Relaxed surfaces of Nb4N5 (I4/m)

Miller indices refer to the conventional cell with roughly a = 6.9 Å, c = 4.3 Å. A slab's termination, or an adsorbate's site, needn't be the most stable one. Unless it was free, the lattice is the bulk crystal's, which may come from another functional.

A (001) slab with S added as an adsorbate (20 N, 16 Nb and 1 S atoms), relaxed in r2SCAN with the first 18 atoms held:
37
Lattice="6.8792 0 0 0 6.8792 0 0 0 21.1997" pbc="T T F"
N 0 0 5.95
N 4.114 1.269 6.053
N 1.269 2.766 6.053
N 5.61 4.114 6.053
N 2.766 5.61 6.053
Nb 2.063 0.859 6.249
Nb 6.021 2.063 6.249
Nb 0.859 4.816 6.249
Nb 4.816 6.021 6.249
Nb 4.129 1.503 8.214
Nb 1.503 2.75 8.214
Nb 5.376 4.129 8.214
Nb 2.75 5.376 8.214
N 2.125 0.639 8.274
N 6.24 2.125 8.274
N 3.44 3.44 8.281
N 0.639 4.754 8.274
N 4.754 6.24 8.274
N 1.352 2.781 10.395
N 5.597 4.084 10.416
Nb 0.699 4.902 10.366
N 2.795 5.515 10.444
Nb 4.985 6.1 10.402
N 6.862 6.872 10.421
Nb 1.905 0.661 10.513
N 4.095 1.279 10.473
Nb 6.197 2.018 10.476
Nb 4.216 1.518 12.448
Nb 1.357 2.577 12.436
Nb 2.718 5.485 12.432
N 0.76 4.673 12.479
N 4.715 6.135 12.467
N 2.207 0.635 12.642
N 6.191 2.174 12.606
N 3.467 3.386 12.725
Nb 5.58 4.223 13.016
S 5.656 4.354 15.18

A (001) slab with S added as an adsorbate (20 N, 16 Nb and 1 S atoms), relaxed in r2SCAN with the first 18 atoms held:
37
Lattice="6.8792 0 0 0 6.8792 0 0 0 21.1997" pbc="T T F"
N 0 0 5.95
N 4.114 1.269 6.053
N 1.269 2.766 6.053
N 5.61 4.114 6.053
N 2.766 5.61 6.053
Nb 2.063 0.859 6.249
Nb 6.021 2.063 6.249
Nb 0.859 4.816 6.249
Nb 4.816 6.021 6.249
Nb 4.129 1.503 8.214
Nb 1.503 2.75 8.214
Nb 5.376 4.129 8.214
Nb 2.75 5.376 8.214
N 2.125 0.639 8.274
N 6.24 2.125 8.274
N 3.44 3.44 8.281
N 0.639 4.754 8.274
N 4.754 6.24 8.274
N 0 0 10.402
N 4.078 1.311 10.427
N 1.311 2.801 10.427
N 5.568 4.078 10.427
N 2.801 5.568 10.427
Nb 1.937 0.688 10.476
Nb 6.191 1.937 10.476
Nb 0.688 4.942 10.476
Nb 4.942 6.191 10.476
Nb 4.348 1.323 12.465
Nb 1.323 2.531 12.465
N 3.44 3.44 12.483
Nb 5.556 4.348 12.465
Nb 2.531 5.556 12.465
N 2.175 0.693 12.648
N 6.187 2.175 12.648
N 0.693 4.704 12.648
N 4.704 6.187 12.648
S 3.44 3.44 14.256

A (001) slab with S added as an adsorbate (20 N, 16 Nb and 1 S atoms), relaxed in r2SCAN with the first 18 atoms held:
37
Lattice="6.8792 0 0 0 6.8792 0 0 0 21.1997" pbc="T T F"
N 0 0 5.95
N 4.114 1.269 6.053
N 1.269 2.766 6.053
N 5.61 4.114 6.053
N 2.766 5.61 6.053
Nb 2.063 0.859 6.249
Nb 6.021 2.063 6.249
Nb 0.859 4.816 6.249
Nb 4.816 6.021 6.249
Nb 4.129 1.503 8.214
Nb 1.503 2.75 8.214
Nb 5.376 4.129 8.214
Nb 2.75 5.376 8.214
N 2.125 0.639 8.274
N 6.24 2.125 8.274
N 3.44 3.44 8.281
N 0.639 4.754 8.274
N 4.754 6.24 8.274
N 0 0.004 10.403
N 4.086 1.31 10.432
N 1.321 2.8 10.426
N 5.577 4.08 10.433
N 2.809 5.564 10.421
Nb 1.95 0.681 10.473
Nb 6.192 1.939 10.474
Nb 0.694 4.947 10.474
Nb 4.948 6.183 10.483
Nb 1.311 2.543 12.449
Nb 4.354 1.342 12.484
N 3.443 3.449 12.531
Nb 5.545 4.354 12.486
Nb 2.523 5.586 12.455
N 2.166 0.713 12.647
N 6.199 2.164 12.629
N 0.695 4.697 12.663
N 4.689 6.199 12.659
S 3.731 3.335 14.281

A (001) slab (20 N and 16 Nb atoms), relaxed in r2SCAN with the first 18 atoms held:
36
Lattice="6.8792 0 0 0 6.8792 0 0 0 21.1997" pbc="T T F"
N 0 0 5.95
N 4.114 1.269 6.053
N 1.269 2.766 6.053
N 5.61 4.114 6.053
N 2.766 5.61 6.053
Nb 2.063 0.859 6.249
Nb 6.021 2.063 6.249
Nb 0.859 4.816 6.249
Nb 4.816 6.021 6.249
Nb 4.129 1.503 8.214
Nb 1.503 2.75 8.214
Nb 5.376 4.129 8.214
Nb 2.75 5.376 8.214
N 2.125 0.639 8.274
N 6.24 2.125 8.274
N 3.44 3.44 8.281
N 0.639 4.754 8.274
N 4.754 6.24 8.274
N 0.001 -0.001 10.419
N 4.079 1.312 10.425
N 1.314 2.8 10.425
N 5.566 4.077 10.425
N 2.801 5.566 10.425
Nb 1.937 0.689 10.486
Nb 6.19 1.936 10.487
Nb 0.689 4.941 10.487
Nb 4.944 6.189 10.486
Nb 4.305 1.374 12.451
Nb 1.379 2.575 12.451
Nb 5.502 4.302 12.451
Nb 2.577 5.502 12.451
N 2.173 0.672 12.647
N 6.209 2.171 12.646
N 0.675 4.707 12.648
N 4.709 6.206 12.647
N 3.441 3.438 12.749

A (001) slab with N added as an adsorbate (21 N and 16 Nb atoms), relaxed in RPBE with the first 18 atoms held:
37
Lattice="6.9253 0 0 0 6.9253 0 0 0 21.2508" pbc="T T F"
N 0 0 5.917
N 4.138 1.293 6.061
N 1.293 2.787 6.061
N 5.632 4.138 6.061
N 2.787 5.632 6.061
Nb 2.072 0.839 6.254
Nb 6.087 2.072 6.254
Nb 0.839 4.853 6.254
Nb 4.853 6.087 6.254
Nb 4.156 1.514 8.244
Nb 1.514 2.77 8.244
Nb 5.412 4.156 8.244
Nb 2.77 5.412 8.244
N 2.132 0.644 8.286
N 6.281 2.132 8.286
N 3.463 3.463 8.303
N 0.644 4.793 8.286
N 4.793 6.281 8.286
Nb 0.755 4.92 10.424
N 2.845 5.579 10.449
N 0.007 6.899 10.419
Nb 1.938 0.69 10.482
N 4.126 1.325 10.482
Nb 6.231 1.954 10.464
N 1.358 2.803 10.474
N 5.634 4.095 10.5
Nb 4.993 6.219 10.525
Nb 1.259 2.487 12.542
Nb 2.665 5.638 12.483
Nb 4.318 1.375 12.557
Nb 5.633 4.448 12.568
N 0.837 4.663 12.642
N 2.078 0.572 12.659
N 6.236 2.125 12.698
N 4.814 6.334 12.734
N 3.837 3.79 13.241
N 3.146 2.702 13.643

A (001) slab with N added as an adsorbate (21 N and 16 Nb atoms), relaxed in RPBE with the first 18 atoms held:
37
Lattice="6.9253 0 0 0 6.9253 0 0 0 21.2508" pbc="T T F"
N 0 0 5.917
N 4.138 1.293 6.061
N 1.293 2.787 6.061
N 5.632 4.138 6.061
N 2.787 5.632 6.061
Nb 2.072 0.839 6.254
Nb 6.087 2.072 6.254
Nb 0.839 4.853 6.254
Nb 4.853 6.087 6.254
Nb 4.156 1.514 8.244
Nb 1.514 2.77 8.244
Nb 5.412 4.156 8.244
Nb 2.77 5.412 8.244
N 2.132 0.644 8.286
N 6.281 2.132 8.286
N 3.463 3.463 8.303
N 0.644 4.793 8.286
N 4.793 6.281 8.286
Nb 6.202 2.022 10.39
N 1.274 2.824 10.408
N 5.542 4.136 10.443
N 0.018 0.032 10.462
Nb 1.918 0.804 10.451
N 4.1 1.394 10.471
Nb 0.688 4.897 10.512
N 2.796 5.639 10.508
Nb 5.002 6.273 10.522
Nb 4.238 1.286 12.485
Nb 5.548 4.32 12.49
Nb 2.622 5.386 12.515
N 2.23 0.734 12.567
N 6.066 2.253 12.572
N 0.671 4.728 12.668
N 4.743 6.256 12.681
N 3.437 3.624 12.843
Nb 1.296 2.605 13.243
N 1.25 2.552 14.937

A (001) slab with N added as an adsorbate (21 N and 16 Nb atoms), relaxed in r2SCAN with the first 18 atoms held:
37
Lattice="6.8792 0 0 0 6.8792 0 0 0 21.1997" pbc="T T F"
N 0 0 5.95
N 4.114 1.269 6.053
N 1.269 2.766 6.053
N 5.61 4.114 6.053
N 2.766 5.61 6.053
Nb 2.063 0.859 6.249
Nb 6.021 2.063 6.249
Nb 0.859 4.816 6.249
Nb 4.816 6.021 6.249
Nb 4.129 1.503 8.214
Nb 1.503 2.75 8.214
Nb 5.376 4.129 8.214
Nb 2.75 5.376 8.214
N 2.125 0.639 8.274
N 6.24 2.125 8.274
N 3.44 3.44 8.281
N 0.639 4.754 8.274
N 4.754 6.24 8.274
N 0.028 0.002 10.388
Nb 1.989 0.75 10.395
N 4.092 1.346 10.425
N 1.335 2.828 10.416
N 5.57 4.095 10.448
N 2.813 5.607 10.448
Nb 4.939 6.191 10.446
Nb 6.193 1.918 10.463
Nb 0.708 4.962 10.502
Nb 1.289 2.629 12.441
Nb 4.42 1.25 12.489
Nb 5.497 4.283 12.509
Nb 2.447 5.591 12.516
N 2.256 0.824 12.584
N 6.314 2.073 12.614
N 4.751 6.183 12.646
N 0.577 4.762 12.675
N 3.095 3.803 13.151
N 4.184 3.114 13.552

A (001) slab with N added as an adsorbate (21 N and 16 Nb atoms), relaxed in r2SCAN with the first 18 atoms held:
37
Lattice="6.8792 0 0 0 6.8792 0 0 0 21.1997" pbc="T T F"
N 0 0 5.95
N 4.114 1.269 6.053
N 1.269 2.766 6.053
N 5.61 4.114 6.053
N 2.766 5.61 6.053
Nb 2.063 0.859 6.249
Nb 6.021 2.063 6.249
Nb 0.859 4.816 6.249
Nb 4.816 6.021 6.249
Nb 4.129 1.503 8.214
Nb 1.503 2.75 8.214
Nb 5.376 4.129 8.214
Nb 2.75 5.376 8.214
N 2.125 0.639 8.274
N 6.24 2.125 8.274
N 3.44 3.44 8.281
N 0.639 4.754 8.274
N 4.754 6.24 8.274
N 1.353 2.772 10.395
N 5.618 4.087 10.364
Nb 0.71 4.888 10.365
N 2.804 5.502 10.438
Nb 4.968 6.086 10.416
N 6.858 6.856 10.425
Nb 1.914 0.655 10.497
N 4.093 1.273 10.466
Nb 6.193 2.006 10.49
Nb 1.354 2.584 12.438
Nb 2.671 5.597 12.442
Nb 4.268 1.55 12.465
N 0.847 4.645 12.501
N 4.66 6.163 12.492
N 2.182 0.676 12.633
N 6.205 2.202 12.622
N 3.464 3.312 12.765
Nb 5.591 4.308 13.171
N 5.637 4.382 14.847
